Relaxed crystal structures

Cs3Na3As2 (R-3m), relaxed in r2SCAN+rVV10:
{"group": "R-3m", "cell": {"a": 6.641, "c": 24.875}, "sites": [["Cs", "3a", 0, 0, 0], ["Cs", "6c", 0, 0, 0.3935], ["Na", "9d", 0.5, 0, 0.5], ["As", "6c", 0, 0, 0.2505]]}

CsAs (P212121), relaxed in r2SCAN+rVV10:
{"group": "P2_12_12_1", "cell": {"a": 7.21, "b": 6.665, "c": 12.518}, "sites": [["Cs", "4a", 0.424, 0.9135, 0.0257], ["Cs", "4a", 0.1325, 0.6434, 0.3349], ["As", "4a", 0.3323, 0.1466, 0.2739], ["As", "4a", 0.4362, 0.4148, 0.1467]]}

CsAs (P-62m), relaxed in r2SCAN+rVV10:
{"group": "P-62m", "cell": {"a": 12.16, "c": 6.042}, "sites": [["Cs", "3g", 0.2213, 0, 0.5], ["Cs", "6j", 0.4517, 0.27, 0], ["As", "3f", 0.8834, 0, 0], ["As", "6k", 0.5727, 0.2013, 0.5]]}

Cs2NaAs7 (R3m), relaxed in r2SCAN+rVV10:
{"group": "R3m", "cell": {"a": 7.804, "c": 18.645}, "sites": [["Cs", "3a", 0, 0, 0.694], ["Cs", "3a", 0, 0, 0.4798], ["Na", "3a", 0, 0, 0.2242], ["As", "3a", 0, 0, 0.0599], ["As", "9b", 0.1577, -0.1577, -0.0002], ["As", "9b", 0.1092, -0.1092, 0.8804]]}

CsNa2As (Fm-3m), relaxed in r2SCAN+rVV10:
{"group": "Fm-3m", "cell": {"a": 7.653}, "sites": [["As", "4a", 0, 0, 0], ["Cs", "4b", 0.5, 0.5, 0.5], ["Na", "8c", 0.25, 0.25, 0.25]]}

CsAs (P63/mmc), relaxed in r2SCAN:
{"group": "P6_3/mmc", "cell": {"a": 7.36, "c": 11.892}, "sites": [["Cs", "2b", 0, 0, 0.25], ["Cs", "4f", "1/3", "2/3", 0.5358], ["As", "6h", 0.4446, 0.8892, 0.25]]}

Cs2NaAs7 (P1), relaxed in r2SCAN+rVV10:
{"group": "P1", "cell": {"a": 7.566, "b": 7.806, "c": 7.965, "alpha": 89.54, "beta": 60.07, "gamma": 121.72}, "sites": [["Cs", "1a", 0.525, 0.263, 0.212], ["Cs", "1a", 0.8, 0.437, 0.5845], ["Na", "1a", 0.4157, 0.7226, 0.743], ["As", "1a", 0.8594, 0.9224, 0.2997], ["As", "1a", 0.1354, 0.8465, 0.0501], ["As", "1a", 0.103, 0.2947, 0.0924], ["As", "1a", 0.4951, 0.733, 0.29], ["As", "1a", 0.126, -0.0721, 0.7723], ["As", "1a", 0.1037, 0.2458, 0.801], ["As", "1a", 0.7069, 0.8691, 0.9311]]}

Cs3As7 (P1), relaxed in r2SCAN:
{"group": "P1", "cell": {"a": 7.573, "b": 8.922, "c": 9.069, "alpha": 75.23, "beta": 62.85, "gamma": 116.16}, "sites": [["Cs", "1a", 0.525, 0.263, 0.212], ["Cs", "1a", 0.7306, 0.4045, 0.5977], ["Cs", "1a", 0.5327, 0.7979, 0.7383], ["As", "1a", 1.0006, 0.969, 0.214], ["As", "1a", 0.0005, 0.7821, 0.0511], ["As", "1a", 0.0819, 0.2537, 0.0072], ["As", "1a", 0.5726, 0.6657, 0.3434], ["As", "1a", 0.0794, 0.9693, 0.7615], ["As", "1a", -0.1185, 0.1128, 0.8791], ["As", "1a", 0.4554, 0.807, 1.191]]}

CsNaAs2 (P212121), relaxed in r2SCAN:
{"group": "P2_12_12_1", "cell": {"a": 6.344, "b": 6.172, "c": 13.648}, "sites": [["Cs", "4a", 0.4767, 0.9827, 0.011], ["Na", "4a", 0.1782, 0.7294, 0.2578], ["As", "4a", 0.287, 0.231, 0.2576], ["As", "4a", 0.4853, 0.4785, 0.1488]]}
